Relaxed surfaces of TaS2 (P63mc)

Miller indices refer to the conventional cell with roughly a = 3.4 Å, c = 11.9 Å. A slab's termination, or an adsorbate's site, needn't be the most stable one. Unless it was free, the lattice is the bulk crystal's, which may come from another functional.

A (0001) slab (4 S and 2 Ta atoms), relaxed in r2SCAN+rVV10 with the first 2 atoms held:
6
Lattice="3.3634 0 0 -1.6817 2.9128 0 0 0 23.9739" pbc="T T F"
S 1.682 0.971 10.493
S 0 0 13.481
S 0 0 7.455
Ta 0 1.942 8.975
Ta 1.682 0.971 14.999
S 0 1.942 16.52
